Relaxed crystal structures

V3GaC (Pnma), relaxed in r2SCAN:
{"group": "Pnma", "cell": {"a": 5.464, "b": 8.283, "c": 5.412}, "sites": [["Ga", "4c", 0.0685, 0.25, 0.9558], ["C", "4b", 0, 0, 0.5], ["V", "4c", 0.5403, 0.25, 0.0642], ["V", "8d", 0.3098, 0.0132, 0.6866]]}
